Relaxed structures: amorphous SiO2/HfO2 with an oxide layer of 75% Ho and 25% Y

Each slab has the added oxide between SiO2 below and HfO2 above. Learned potentials melted, quenched and relaxed it. DFT then relaxed only its middle, for up to 12 steps.

A slab (Hf24Ho6O108Si24Y2), relaxed in r2SCAN:
164
Lattice="10.5 0 0 0 10.5 0 0 0 29" pbc="T T F"
O 8.038 7.598 5.157
O 1.297 8.131 5.243
O 9.515 9.741 5.18
O 1.598 0.231 5.407
O 1.614 5.299 5.36
O 8.597 4.931 5.543
O 6.602 9.758 5.636
O 2.584 2.646 5.657
Si 0.568 9.525 5.74
Si 8.099 9.102 5.787
O 4.185 0.449 6.118
Si 8.619 6.443 6.121
Si 1.216 6.733 6.083
Si 2.69 1.112 6.24
O 0.085 3.268 6.155
Si 1.607 3.85 6.165
O 10.165 6.702 6.523
Si 9.147 3.828 6.619
O 7.977 2.748 6.784
Si 5.559 10.349 6.776
O 2.138 6.81 7.419
O 8.351 9.051 7.399
O 0.426 9.484 7.367
O 6.371 1.012 7.523
O 7.773 6.522 7.494
O 2.039 4.202 7.683
O 2.243 1.185 7.809
O 9.152 0.88 7.984
Si 7.746 1.691 7.98
O 5.19 9.317 8.008
O 9.245 4.48 8.127
Si 9.56 9.828 8.154
Si 2.451 5.575 8.431
Si 8.066 5.465 8.674
O 4.051 5.562 8.677
O 6.657 4.666 8.754
Si 2.564 1.341 9.398
O 4.018 0.659 9.577
O 7.553 1.919 9.604
Si 5.332 5.146 9.647
O 1.405 5.624 9.632
O 9.782 9.187 9.59
Si 4.888 9.793 9.556
O 8.688 6.184 9.948
O 2.55 2.86 9.979
O 6.289 10.165 10.268
O 1.508 0.597 10.399
O 4.118 8.659 10.435
O 4.799 3.916 10.536
Si 7.166 0.916 10.85
O 5.817 6.269 10.75
Si 9.526 9.347 11.13
Si 3.376 3.509 11.226
Si 1.468 5.965 11.181
O 1.893 7.516 11.253
O 8.456 0.015 11.461
Si 9.021 6.342 11.503
Si 3.173 8.391 11.74
O 2.562 4.908 11.817
O 8.917 7.97 11.772
O 0.004 5.801 11.858
Si 1.441 0.248 12.005
O 6.626 1.632 12.136
O 0.26 9.622 12.082
O 7.873 5.62 12.342
Si 6.304 6.203 12.356
O 2.782 9.869 12.365
O 3.662 2.599 12.462
O 0.981 1.395 13.022
O 3.724 7.56 12.988
O 5.462 5.081 13.135
O 6.427 7.617 13.137
Ho 5.532 2.863 13.539
Ho 7.939 9.188 13.594
Y 3.444 5.541 14.188
Y 4.44 8.812 14.718
O 5.067 1.089 14.83
O 8.703 0.416 14.898
Hf 0.195 1.344 14.869
O 8.919 8.07 14.992
O 4.059 3.644 15.09
O 6.494 9.279 15.268
O 0.588 10.072 15.328
O 7.21 2.777 15.362
O 4.726 6.753 15.606
O 1.895 5.836 15.686
Hf 6.852 0.733 15.911
O 1.696 2.213 15.88
O 8.459 5.184 15.911
Ho 7.032 7.011 16
O 3.301 9.69 16.19
Hf 3.888 2.027 16.271
Si 8.204 3.631 16.336
O 9.681 2.854 16.409
Hf 9.555 9.317 16.537
Ho 10.48 5.981 16.856
O 0.655 8.065 17.111
O 5.555 1.208 17.374
Ho 3.288 5.503 17.373
O 8.687 7.585 17.384
O 7.925 10.42 17.465
O 4.39 3.592 17.648
Hf 2.139 9.228 17.657
O 0.292 0.214 17.786
O 2.705 1.197 17.818
O 7.485 3.73 17.842
Hf 0.959 2.467 17.885
O 1.362 4.39 17.94
O 6.293 7.201 18.11
O 3.228 7.578 18.25
O 9.511 5.645 18.999
Ho 6.503 0.38 19.141
O 9.776 2.26 19.186
O 4.475 9.693 19.215
Hf 5.513 3.834 19.272
Hf 8.185 7.339 19.29
O 4.469 5.562 19.448
Hf 4.887 7.606 19.433
Hf 8.658 3.894 19.545
Hf 3.346 0.799 19.644
O 9.385 9.012 19.59
Hf 10.338 0.172 19.727
O 1.678 9.648 19.802
O 4.705 2.122 19.94
O 1.598 1.903 19.969
O 7.136 2.408 19.997
O 7.105 5.411 20.014
O 6.76 8.809 20.03
O 3.12 0.37 21.614
O 8.371 0.369 21.618
O 3.118 3.87 21.616
O 8.37 3.869 21.62
O 3.121 7.37 21.613
O 8.372 7.368 21.619
O 0.592 0.369 21.807
O 5.842 0.37 21.811
O 0.59 3.87 21.811
O 5.84 3.868 21.81
O 0.592 7.37 21.81
O 5.844 7.368 21.81
Hf 1.706 2.121 22.098
Hf 6.958 2.12 22.103
Hf 1.706 5.621 22.097
Hf 6.957 5.618 22.101
Hf 1.708 9.12 22.095
Hf 6.958 9.119 22.1
Hf 4.37 0.368 23.2
Hf 9.623 0.368 23.201
Hf 4.369 3.867 23.201
Hf 9.62 3.869 23.204
Hf 4.371 7.368 23.197
Hf 9.621 7.369 23.203
O 0.269 2.118 23.624
O 3.075 2.121 23.572
O 5.517 2.119 23.627
O 8.327 2.121 23.578
O 0.268 5.62 23.625
O 3.074 5.624 23.571
O 5.515 5.617 23.623
O 8.325 5.621 23.577
O 0.269 9.12 23.623
O 3.076 9.123 23.57
O 5.517 9.118 23.623
O 8.326 9.122 23.576

A slab (Hf24Ho6O108Si24Y2), relaxed in r2SCAN:
164
Lattice="10.5 0 0 0 10.5 0 0 0 29" pbc="T T F"
O 3.55 8.438 5.142
O 6.117 7.909 5.204
O 0.806 8.001 5.336
O 8.722 7.001 5.375
O 2.307 5.9 5.583
O 5.354 0.035 5.801
O 6.654 5.325 5.844
Si 2.321 7.546 5.764
Si 4.986 8.916 5.829
Si 7.18 6.887 5.934
O 6.625 2.439 6.206
Si 10.06 7.42 6.241
Si 6.469 0.862 6.726
O 7.717 10.283 6.67
O 0.992 3.598 6.777
Si 6.401 3.985 6.787
Si 1.484 5.181 6.832
O 0.138 6.085 7.001
O 9.618 8.591 7.292
O 4.889 4.062 7.356
O 7.299 7.582 7.42
O 2.421 7.739 7.379
O 4.834 8.659 7.435
Si 8.091 9.01 7.657
O 7.447 4.266 7.986
Si 1.266 2.675 8.112
O 2.571 5.163 8.057
O 0.709 1.144 8.225
Si 3.432 8.661 8.229
O 2.777 10.134 8.222
O 2.889 2.609 8.303
O 6.251 1.048 8.351
Si 3.678 4.028 8.423
O 7.936 9.559 9.135
Si 1.601 0.189 9.255
O 0.628 3.488 9.373
Si 7.582 4.594 9.54
Si 6.794 0.083 9.638
O 3.562 8.104 9.719
O 4.179 4.6 9.853
O 9.083 5.009 9.968
O 6.543 5.708 10.047
O 0.73 9.488 9.978
O 7.214 3.253 10.325
O 5.694 9.534 10.268
O 2.107 1.108 10.459
Si 10.228 4.045 10.559
O 7.501 0.864 10.863
Si 5.168 5.405 10.854
Si 4.633 8.452 10.855
O 9.582 2.692 11.345
O 4.921 6.944 11.437
Si 7.888 2.333 11.464
Si 0.386 9.009 11.518
O 0.649 4.844 11.612
O 1.179 7.558 11.799
O 9.342 8.883 11.874
O 5.223 4.365 12.09
O 3.998 9.322 12.089
Ho 1.263 1.64 12.297
O 4.9 1.499 12.428
O 2.896 3.08 12.631
Si 0.874 6.14 12.6
O 1.141 9.972 12.634
Si 4.51 3.073 12.819
O 7.345 2.617 12.901
Si 4.759 10.494 13.021
O 2.276 5.994 13.433
Ho 8.055 8.528 13.537
O 6.15 9.814 13.535
O 10.167 6.312 13.608
Ho 2.539 8.339 13.833
O 7.562 6.585 14.046
O 3.779 10.425 14.323
O 0.985 2.506 14.383
O 4.743 3.477 14.394
Y 2.447 4.105 14.615
O 4.297 7.812 14.89
O 8.944 2.004 14.988
Ho 6.947 2.654 15.012
Ho 5.855 6.243 15.186
O 9.352 8.579 15.247
Si 10.415 1.963 15.497
O 0.464 0.374 15.562
Ho 9.35 6.066 15.569
Hf 5.277 9.538 15.598
O 1.391 8.366 15.699
O 6.304 0.789 15.933
O 7.236 4.617 15.942
O 0.87 4.805 15.856
O 6.675 8.159 15.935
Si 0.094 9.326 15.9
O 0.129 2.514 17.039
O 5.501 6.177 17.52
O 0.042 9.442 17.537
O 5.483 2.823 17.636
O 2.708 2.939 17.577
O 0.119 6.418 17.593
O 5.33 9.629 17.621
O 7.949 2.642 17.731
O 2.705 6.218 17.709
O 8.066 6.336 17.707
Y 1.547 0.964 17.85
Hf 1.41 4.567 17.784
O 2.72 9.601 17.753
O 7.869 9.746 17.892
Hf 6.64 0.995 17.98
Hf 6.733 4.453 17.989
Hf 6.735 7.967 18.035
Hf 1.51 7.91 18.05
O 10.446 4.357 19.144
Hf 9.288 2.642 19.215
Hf 4.061 2.803 19.179
Hf 4.116 6.19 19.224
Hf 9.378 6.266 19.249
O 10.434 0.965 19.296
Hf 4.057 9.713 19.269
Hf 9.317 9.713 19.28
O 5.199 0.973 19.375
O 5.253 7.936 19.447
O 5.249 4.513 19.474
O 0.056 8.003 19.55
O 2.751 1.024 19.675
O 7.941 1.001 19.726
O 2.704 4.5 19.665
O 7.982 4.496 19.653
O 2.737 7.931 19.704
O 8.005 7.937 19.709
O 3.867 2.735 21.361
O 9.117 2.732 21.36
O 3.868 6.224 21.36
O 9.117 6.229 21.359
O 3.871 9.725 21.355
O 9.123 9.727 21.359
O 6.594 9.726 21.548
O 1.337 2.728 21.551
O 6.588 2.729 21.554
O 1.339 6.227 21.551
O 6.589 6.227 21.556
O 1.343 9.728 21.558
Hf 2.454 0.979 21.84
Hf 7.706 0.979 21.836
Hf 2.458 4.478 21.842
Hf 7.707 4.478 21.842
Hf 2.458 7.976 21.838
Hf 7.709 7.977 21.842
Hf 5.12 2.728 22.947
Hf 10.369 2.728 22.945
Hf 5.12 6.226 22.948
Hf 10.371 6.227 22.945
Hf 5.122 9.725 22.94
Hf 10.37 9.726 22.947
O 3.823 0.98 23.311
O 9.071 0.981 23.313
O 3.824 4.485 23.321
O 9.075 4.485 23.318
O 3.827 7.978 23.31
O 9.077 7.979 23.317
O 1.014 0.979 23.369
O 6.264 0.975 23.361
O 1.018 4.475 23.368
O 6.268 4.474 23.372
O 1.019 7.975 23.368
O 6.269 7.979 23.368

A slab (Hf24Ho6O108Si24Y2), relaxed in r2SCAN:
164
Lattice="10.5 0 0 0 10.5 0 0 0 29" pbc="T T F"
O 10.174 3.996 5.272
O 0.719 6.55 5.34
O 10.313 9.225 5.433
O 7.575 3.194 5.574
O 9.475 1.37 5.664
O 2.319 4.42 5.651
O 6.128 1.006 5.75
O 4.923 3.544 5.925
Si 0.816 5 5.905
Si 9.132 2.937 5.981
Si 0.765 8.012 6.044
O 2.261 8.677 6.104
O 4.152 6.164 6.193
Si 10.264 0.127 6.317
Si 6.217 2.586 6.251
O 5.412 8.695 6.327
Si 3.755 4.588 6.424
O 3.888 0.28 6.504
O 1.303 0.606 6.533
Si 5.433 10.312 6.645
Si 2.505 10.096 6.906
Si 4.936 7.294 7.07
O 0.504 5.069 7.503
O 6.242 6.45 7.517
O 9.269 3.171 7.585
O 0.287 7.834 7.588
O 9.679 10.195 7.78
O 6.409 2.52 7.877
O 8.171 8.088 7.938
O 3.454 4.271 7.987
O 6.099 10.469 8.127
Si 9.619 8.668 8.338
Si 9.75 4.507 8.37
O 4.032 7.667 8.374
O 8.523 5.543 8.496
Si 7.463 6.754 8.509
O 2.544 9.824 8.498
Si 6.594 1.3 8.938
Si 3.622 4.447 9.621
O 8.013 1.107 9.661
Si 3.293 7.293 9.772
O 10.059 4.061 9.871
O 2.706 5.805 9.89
O 6.908 7.241 9.928
O 9.78 8.656 9.934
O 5.151 4.912 10.129
Si 2.208 9.878 10.075
O 5.511 1.369 10.162
O 2.021 8.21 10.267
O 3.155 3.29 10.599
O 0.99 0.205 10.653
O 3.595 10.213 10.836
O 4.386 7.563 10.916
Y 9.367 0.114 10.961
O 7.523 4.422 11.034
Si 5.96 7.786 11.095
Si 5.075 0.215 11.195
Si 9.132 4.215 11.19
O 6.12 9.402 11.319
Si 6.058 4.958 11.493
Ho 0.409 7.426 11.871
O 9.753 5.52 11.977
O 9.465 3.022 12.22
O 6.286 6.544 12.16
O 9.25 8.615 12.411
O 5.01 1.004 12.609
Ho 3.417 3.217 12.718
O 5.356 4.32 12.799
O 1.732 8.515 13.311
O 8.489 0.186 13.547
O 1.519 3.868 13.542
Hf 10.089 4.328 13.758
Si 8.545 9.003 13.8
O 3.637 6.612 13.897
O 4.138 9.367 13.886
Si 4.305 0.525 14.042
O 3.016 1.502 14.021
O 0.403 6.317 14.148
Si 3.096 8.137 14.061
O 7.114 8.335 14.137
Ho 5.95 6.196 14.498
O 8.313 5.401 14.673
O 0.14 0.889 14.82
Si 9.051 1.191 14.767
O 8.816 2.81 14.806
O 9.449 8.561 15.112
O 5.314 0.723 15.241
Hf 2.006 5.747 15.386
O 3.219 4.175 15.592
O 2.62 7.987 15.629
Ho 1.627 2.415 15.665
O 0.322 4.423 15.73
Ho 1.017 9.51 15.752
Hf 9.584 6.598 15.888
Y 6.425 9.536 15.95
O 8.218 0.616 16.025
O 5.995 4.599 16.175
O 5.404 7.481 16.181
O 2.486 0.45 16.379
Hf 7.895 4.044 16.377
O 0.795 6.695 16.847
O 8.57 5.63 17.261
O 0.018 2.045 17.417
Hf 4.324 4.118 17.383
O 5.197 2.254 17.548
O 4.916 9.714 17.63
O 10.396 9.746 17.583
O 3.217 5.864 17.691
Hf 4.092 7.743 17.718
O 2.65 2.855 17.814
O 7.612 9.367 17.843
Hf 3.686 0.892 17.88
O 7.866 2.765 17.922
Hf 8.891 0.678 17.98
O 2.399 8.429 18.429
Hf 1.003 2.416 19.081
Ho 1.258 6.162 19.086
O 2.231 0.683 19.225
Hf 6.329 2.462 19.239
Hf 0.966 9.511 19.243
O 5.112 4.126 19.344
Hf 6.26 9.604 19.263
O 7.467 0.772 19.447
O 0.382 4.244 19.506
O 5.143 7.863 19.45
O 4.991 0.794 19.617
O 10.195 0.792 19.631
O 0.012 7.785 19.634
O 3.281 2.534 21.207
O 8.531 2.537 21.212
O 3.272 6.02 21.21
O 8.522 6.02 21.212
O 3.279 9.524 21.209
O 8.531 9.524 21.21
O 0.555 2.526 21.402
O 5.806 2.53 21.404
O 0.549 6.023 21.406
O 5.798 6.029 21.411
O 0.555 9.521 21.398
O 5.801 9.525 21.405
Hf 4.69 0.779 21.693
Hf 9.942 0.773 21.692
Hf 4.685 4.277 21.697
Hf 9.932 4.273 21.697
Hf 4.685 7.776 21.697
Hf 9.937 7.772 21.694
Hf 2.022 2.525 22.79
Hf 7.273 2.529 22.794
Hf 2.017 6.021 22.794
Hf 7.269 6.026 22.797
Hf 2.021 9.521 22.789
Hf 7.271 9.526 22.791
O 0.874 0.771 23.217
O 3.313 0.777 23.158
O 6.125 0.777 23.22
O 8.565 0.778 23.158
O 0.867 4.272 23.223
O 3.309 4.275 23.168
O 6.118 4.277 23.226
O 8.559 4.277 23.173
O 0.87 7.774 23.222
O 3.309 7.774 23.165
O 6.12 7.78 23.227
O 8.561 7.774 23.163

A slab (Hf24Ho6O108Si24Y2), relaxed in r2SCAN:
164
Lattice="10.5 0 0 0 10.5 0 0 0 29" pbc="T T F"
O 3.506 0.895 5.142
O 6.03 0.002 5.269
O 0.724 1.404 5.293
O 8.492 1.073 5.37
O 3.828 8.836 5.581
Si 4.524 10.298 5.805
Si 2.151 1.126 6.025
Si 9.848 1.529 6.149
O 1.508 7.546 6.143
Si 7.138 0.727 6.215
O 7.426 4.479 6.198
O 4.62 3.964 6.254
O 1.972 4.996 6.351
O 9.909 5.659 6.433
O 9.697 3.078 6.556
Si 2.565 8.672 6.625
O 1.912 10.171 6.747
O 6.497 2.115 6.786
Si 0.924 6.165 6.817
O 2.488 2.455 6.921
Si 6.124 3.7 6.857
Si 3.104 3.962 6.922
Si 8.919 4.444 6.904
O 4.598 0.019 7.443
O 7.571 10.186 7.399
O 9.974 0.565 7.463
O 3.237 8.404 8.1
Si 8.942 10.105 8.281
O 6.092 4.233 8.401
O 3.309 4.565 8.387
O 0.801 6.593 8.386
O 8.658 4.427 8.523
O 9.435 8.549 8.515
Si 4.135 9.627 8.728
Si 7.276 4.592 9.418
Si 10.397 7.547 9.351
O 3.052 10.349 9.627
O 8.37 0.041 9.691
O 5.521 9.688 9.7
Si 2.861 3.964 9.901
O 1.208 3.686 9.986
O 6.952 6.077 10.022
O 3.498 2.431 10.065
O 9.308 6.804 10.276
O 0.868 8.367 10.352
Si 6.981 10.1 10.414
O 7.2 3.542 10.637
Si 2.9 1.052 10.659
O 1.268 1.201 10.834
O 9.42 2.303 10.751
Si 7.861 7.07 10.938
Si 0.48 2.663 11.037
O 7.314 8.622 11.05
O 3.299 4.824 11.167
O 6.95 0.965 11.331
Si 7.924 2.326 11.417
Si 1.195 8.097 11.916
O 3.386 0.53 12.124
O 2.737 7.634 12.136
O 0.243 6.867 12.407
O 7.896 6.631 12.49
O 0.777 2.899 12.597
O 5.32 6.697 12.78
Ho 4.521 8.83 12.829
O 1.011 9.364 12.91
O 8.119 2.695 12.969
Ho 3.345 5.726 13.098
Ho 1.561 1 13.245
Si 6.698 6.303 13.538
O 5.632 10.242 13.811
O 6.813 4.725 13.948
O 9.433 4.921 13.871
Si 10.408 6.2 13.852
Si 8.213 3.849 14.12
O 1.419 5.725 14.318
O 3.784 7.912 14.696
O 9.966 7.42 14.846
O 6.77 7.176 14.913
Y 1.682 8.476 15.057
O 1.502 0.165 15.206
Si 6.089 0.054 15.296
O 4.097 5.318 15.404
O 8.348 3.176 15.536
O 7.696 10.209 15.489
O 2.557 2.836 15.717
O 5.997 1.592 15.828
Hf 5.102 6.988 16.229
Ho 8.555 8.4 16.233
O 5.197 9.605 16.326
Ho 4.887 3.425 16.423
Y 1.805 4.882 16.371
O 1.548 7.102 16.663
Hf 1.86 1.286 16.796
Ho 8.318 1.453 16.789
O 0.067 2.284 17.095
O 5.962 5.208 17.333
O 9.764 10.053 17.259
O 6.775 7.837 17.409
O 2.718 9.782 17.483
O 3.824 1.649 17.615
O 3.878 7.162 17.916
O 3.33 4.206 18.047
O 0.17 4.797 18.056
O 6.81 0.104 18.249
Hf 4.692 10.316 18.152
Hf 2.002 8.056 18.342
O 6.975 2.862 18.384
O 10.372 7.856 18.551
O 1.573 1.467 18.952
Hf 0.005 2.912 19.009
Hf 6.886 4.825 19.103
Hf 10.17 9.965 19.22
O 9.116 1.343 19.284
O 8.212 6.422 19.251
Hf 6.843 8.033 19.338
Hf 3.344 2.53 19.419
Hf 3.777 5.701 19.411
Hf 10.228 6.066 19.486
O 1.889 6.465 19.613
Hf 6.986 1.355 19.711
O 5.63 6.442 19.706
O 4.971 1.297 19.766
O 5.141 9.104 19.769
O 4.99 3.98 19.935
O 8.867 4.039 19.894
O 1.471 9.312 19.901
O 1.686 3.724 20.007
O 8.49 9.164 19.959
O 3.396 0.062 21.547
O 6.899 0.063 21.549
O 10.401 0.064 21.543
O 3.387 5.314 21.54
O 6.892 5.312 21.535
O 10.402 5.313 21.539
O 3.399 2.786 21.74
O 6.903 2.788 21.737
O 10.401 2.787 21.742
O 3.394 8.037 21.741
O 6.896 8.037 21.732
O 10.395 8.038 21.735
Hf 1.649 3.904 22.028
Hf 5.149 3.903 22.021
Hf 8.652 3.901 22.024
Hf 1.645 9.155 22.028
Hf 5.146 9.154 22.031
Hf 8.647 9.155 22.027
Hf 3.4 1.317 23.131
Hf 6.901 1.32 23.131
Hf 10.401 1.315 23.131
Hf 3.392 6.565 23.125
Hf 6.894 6.567 23.12
Hf 10.395 6.568 23.125
O 1.648 0.023 23.503
O 5.149 0.024 23.504
O 8.654 0.024 23.501
O 1.646 5.274 23.502
O 5.142 5.274 23.49
O 8.645 5.276 23.491
O 1.652 2.466 23.558
O 5.153 2.466 23.551
O 8.65 2.467 23.558
O 1.641 7.717 23.555
O 5.147 7.714 23.553
O 8.642 7.716 23.552

A slab (Hf24Ho6O108Si24Y2), relaxed in r2SCAN:
164
Lattice="10.5 0 0 0 10.5 0 0 0 29" pbc="T T F"
O 4.682 3.587 5.184
O 3.889 1.062 5.268
O 7.399 4.626 5.296
O 5.248 6.187 5.261
O 4.439 8.883 5.358
O 2.062 2.992 5.62
O 0.279 1.008 5.7
Si 5.783 4.693 5.679
Si 3.622 2.554 5.907
O 9.86 3.636 5.872
O 9.553 6.292 6.03
O 8.658 9.953 5.957
Si 5.192 7.603 6.056
Si 4.602 10.347 6.065
O 6.201 0.14 6.233
Si 0.587 2.57 6.192
Si 8.778 4.847 6.196
O 6.732 8.081 6.333
O 0.325 8.695 6.467
Si 10.162 10.208 6.498
Si 7.301 9.563 6.735
Si 10.303 7.266 7.121
O 5.727 4.439 7.271
O 4.367 7.405 7.426
O 3.867 2.398 7.526
O 4.069 10.345 7.61
O 8.222 4.952 7.743
O 1.017 6.368 7.737
O 0.714 2.523 7.808
O 10.142 0.188 8.052
O 7.586 9.566 8.338
Si 6.739 4.906 8.429
O 9.318 7.638 8.365
Si 4.22 1.172 8.552
Si 10.347 1.604 8.819
O 9.056 2.591 8.914
Si 4.479 6.776 8.899
O 5.775 1.052 8.989
O 5.879 6.049 9.173
O 3.102 5.914 9.265
Si 1.553 6.519 9.269
Si 6.923 0.026 9.494
O 6.853 3.753 9.611
O 3.348 1.099 9.888
O 0.166 5.843 9.893
Si 9.429 6.919 9.891
O 1.592 8.043 9.889
O 4.422 8.032 9.91
Si 8.009 2.67 10.122
O 0.465 1.342 10.273
O 7.813 1.053 10.351
O 8.049 6.385 10.45
O 6.503 9.447 10.623
O 9.89 8.024 11.115
Si 5.182 8.638 11.172
Si 3.599 0.807 11.458
Si 1.076 7.975 11.503
O 8.298 3.235 11.584
Si 0.794 1.762 11.842
O 4.16 9.778 11.808
O 1.258 3.278 11.922
Ho 6.937 5.055 11.877
O 1.632 6.526 11.879
O 4.801 4.382 11.989
O 4.676 1.785 12.095
O 5.887 7.584 12.124
O 2.202 0.899 12.254
Y 2.637 4.804 12.365
Ho 7.963 8.397 12.357
O 1.406 8.977 12.678
O 10.074 1.282 12.768
Si 4.922 3.106 13.052
O 8.21 6.264 13.173
O 7.482 10.366 13.188
Hf 8.269 1.945 13.43
O 6.477 3.083 13.439
O 3.728 3.318 14.122
Ho 2.959 9.761 14.051
O 9.092 3.51 14.238
O 3.242 5.855 14.248
O 5.944 5.996 14.383
Si 7.484 6.512 14.592
O 4.44 8.253 14.635
O 7.513 8.138 14.661
O 4.902 0.407 14.929
Si 4.51 6.672 14.863
Hf 6.652 9.994 15.027
O 7.805 1.151 15.36
O 2.359 0.383 15.729
O 1.189 3.212 15.709
Hf 9.933 4.245 15.8
Hf 2.797 4.443 15.84
O 8.208 5.803 15.844
O 0.975 5.738 16.001
O 4.378 6.139 16.407
Hf 4.137 1.019 16.752
Ho 0.867 1.391 16.982
O 9.334 2.691 16.977
O 3.674 3.024 16.99
O 7.003 9.803 17.059
Hf 7.942 1.162 17.437
O 9.721 0.056 17.557
O 4.376 9.621 17.553
O 5.971 1.768 17.716
O 9.735 5.041 17.746
O 2.602 5.108 17.866
Ho 8.054 6.445 17.946
Hf 0.93 6.261 17.989
O 6.15 7.311 18.198
O 2.29 7.746 18.243
O 2.701 0.999 18.272
Hf 4.175 6.566 18.405
O 9.798 7.637 18.407
O 0.726 2.549 18.885
Hf 5.921 9.267 18.911
Y 2.688 3.284 19.139
Hf 2.916 9.557 19.145
O 8.139 2.3 19.225
Hf 9.652 3.651 19.218
Hf 9.706 9.431 19.184
Ho 6.284 3.373 19.272
O 4.573 4.931 19.568
O 7.834 4.976 19.558
O 7.83 10.076 19.568
O 0.809 5.141 19.726
O 4.349 8.078 19.669
O 0.976 10.106 19.71
O 4.594 0.099 19.82
O 2.687 3.86 21.347
O 6.186 3.859 21.346
O 9.681 3.861 21.349
O 2.697 9.11 21.343
O 6.198 9.109 21.348
O 9.692 9.111 21.344
O 2.689 1.139 21.537
O 6.191 1.138 21.544
O 9.69 1.142 21.541
O 2.691 6.388 21.541
O 6.193 6.389 21.543
O 9.692 6.389 21.542
Hf 0.94 0.026 21.823
Hf 4.44 0.025 21.827
Hf 7.941 0.025 21.83
Hf 0.94 5.275 21.83
Hf 4.441 5.275 21.828
Hf 7.94 5.274 21.831
Hf 2.687 2.61 22.93
Hf 6.187 2.613 22.932
Hf 9.687 2.611 22.934
Hf 2.694 7.863 22.929
Hf 6.195 7.862 22.933
Hf 9.694 7.862 22.931
O 0.932 3.907 23.303
O 4.436 3.91 23.304
O 7.93 3.907 23.307
O 0.943 9.158 23.296
O 4.445 9.161 23.304
O 7.946 9.158 23.306
O 0.939 1.464 23.354
O 4.435 1.467 23.353
O 7.939 1.464 23.358
O 0.944 6.716 23.357
O 4.442 6.719 23.353
O 7.944 6.715 23.358

A slab (Hf24Ho6O108Si24Y2), relaxed in r2SCAN:
164
Lattice="10.5 0 0 0 10.5 0 0 0 29" pbc="T T F"
O 6.951 3.549 5.241
O 6.337 0.711 5.31
O 4.456 2.57 5.611
O 8.089 6.135 5.566
O 9.718 8.455 5.623
Si 6.037 2.273 5.752
O 7.079 8.586 5.793
O 1.895 8.942 5.775
O 0.237 0.528 5.918
O 2.039 2.406 6.248
Si 7.242 4.876 6.213
Si 8.378 7.651 6.158
Si 0.393 9.435 6.216
Si 6.135 9.835 6.232
O 3.613 6.975 6.302
O 4.548 9.423 6.282
O 5.799 5.492 6.606
Si 3.227 8.515 6.63
O 9.952 2.892 6.739
Si 0.662 1.818 6.824
Si 3.451 2.865 6.867
O 3.433 4.455 7.149
Si 4.321 5.8 7.173
O 6.229 2.314 7.35
O 8.01 4.345 7.557
O 8.595 7.397 7.746
O 6.647 10.227 7.729
O 0.296 9.447 7.83
Si 8.977 3.139 8.021
O 2.76 8.645 8.204
O 3.767 2.085 8.284
Si 6.831 1.205 8.35
O 0.946 1.65 8.434
O 8.358 1.677 8.452
O 4.397 6.359 8.669
Si 1.286 8.733 8.891
O 0.512 7.299 9.068
Si 9.366 7.28 9.208
Si 2.388 1.978 9.266
O 9.548 3.606 9.456
O 6.155 0.992 9.757
O 8.888 5.995 10.048
O 2.012 3.371 10.059
O 2.813 0.923 10.338
Si 4.593 6.475 10.264
O 9.209 8.472 10.374
O 1.171 9.433 10.351
O 5.595 5.265 10.644
Si 9.172 4.55 10.72
O 5.178 7.929 10.764
O 3.153 6.353 11.033
Si 6.029 1.113 11.339
Si 0.03 8.705 11.311
O 5.506 2.647 11.478
Si 1.333 3.359 11.541
O 7.758 4.079 11.478
O 0.071 4.41 11.588
Si 6.109 4.137 11.682
O 4.857 0.019 11.8
O 0.801 7.375 11.826
O 0.689 1.917 11.971
Si 4.822 8.884 12.048
O 7.39 0.851 12.111
Si 2.371 7.184 12.185
O 3.132 8.698 12.245
Ho 2.372 0.428 12.297
O 2.614 3.606 12.589
O 10.397 9.653 12.603
Ho 9.283 1.058 12.941
O 5.271 4.479 13.076
O 5.558 8.572 13.392
O 9.089 5.427 13.498
Si 3.907 3.668 13.611
O 2.443 6.596 13.642
O 4.29 2.186 14.141
O 1.605 0.607 14.347
O 9.285 2.744 14.257
Si 9.61 4.298 14.495
O 0.725 4.186 14.89
O 3.517 4.536 14.962
Ho 8.372 6.692 15.046
Y 0.618 9.293 15.033
O 9.501 0.268 15.117
O 6.202 6.693 15.229
O 0.209 7.149 15.284
O 6.649 0.296 15.433
Hf 1.756 5.899 15.393
Ho 5.553 8.852 15.536
Ho 0.539 1.966 15.646
Hf 5.27 1.693 15.896
O 8.928 4.77 15.929
O 6.074 3.632 15.996
Hf 5.087 5.347 16.051
O 4.046 10.478 16.145
O 3.453 6.938 16.204
O 8.044 8.575 16.164
Hf 8.266 0.226 16.745
O 1.079 9.889 17.034
O 9.511 1.826 17.364
O 1.643 2.085 17.515
Y 7.913 3.644 17.515
O 1.44 5.68 17.507
O 6.879 1.621 17.586
O 4.31 2.073 17.647
O 7.014 5.858 17.679
Hf 2.856 0.408 17.754
O 5.965 8.751 17.755
O 4.361 5.236 17.971
Hf 7.863 7.873 18.13
Hf 3.014 6.865 18.215
O 3.11 8.878 18.341
O 8.863 9.637 18.393
O 9.598 7.023 18.659
O 9.544 3.913 18.988
Ho 0.402 9.007 19.011
Hf 0.401 2.249 19.07
Hf 5.592 1.77 19.225
Hf 0.29 5.472 19.213
Hf 5.788 5.646 19.308
Hf 4.976 9.09 19.439
O 4.052 0.4 19.456
O 1.285 0.433 19.616
O 6.491 3.701 19.567
O 1.547 7.129 19.716
O 4.372 7.112 19.678
O 6.558 0.132 19.801
O 1.504 3.793 19.752
O 6.88 7.348 19.825
O 0.288 2.009 21.39
O 5.537 2.009 21.396
O 0.288 5.51 21.391
O 5.537 5.509 21.397
O 0.289 9.008 21.392
O 5.538 9.008 21.396
O 2.815 2.004 21.592
O 8.063 2.004 21.592
O 2.815 5.504 21.59
O 8.064 5.505 21.591
O 2.817 9.004 21.588
O 8.066 9.003 21.592
Hf 1.704 0.254 21.875
Hf 6.953 0.253 21.881
Hf 1.703 3.754 21.875
Hf 6.952 3.754 21.88
Hf 1.703 7.254 21.874
Hf 6.952 7.254 21.88
Hf 4.288 2.003 22.981
Hf 9.54 2.004 22.976
Hf 4.287 5.503 22.98
Hf 9.54 5.504 22.977
Hf 4.288 9.003 22.979
Hf 9.54 9.002 22.978
O 0.335 0.258 23.348
O 0.335 3.755 23.347
O 0.336 7.257 23.349
O 3.143 0.254 23.403
O 5.584 0.256 23.353
O 8.395 0.254 23.404
O 3.143 3.755 23.402
O 5.584 3.756 23.354
O 8.395 3.754 23.402
O 3.142 7.254 23.402
O 5.583 7.257 23.354
O 8.395 7.253 23.405
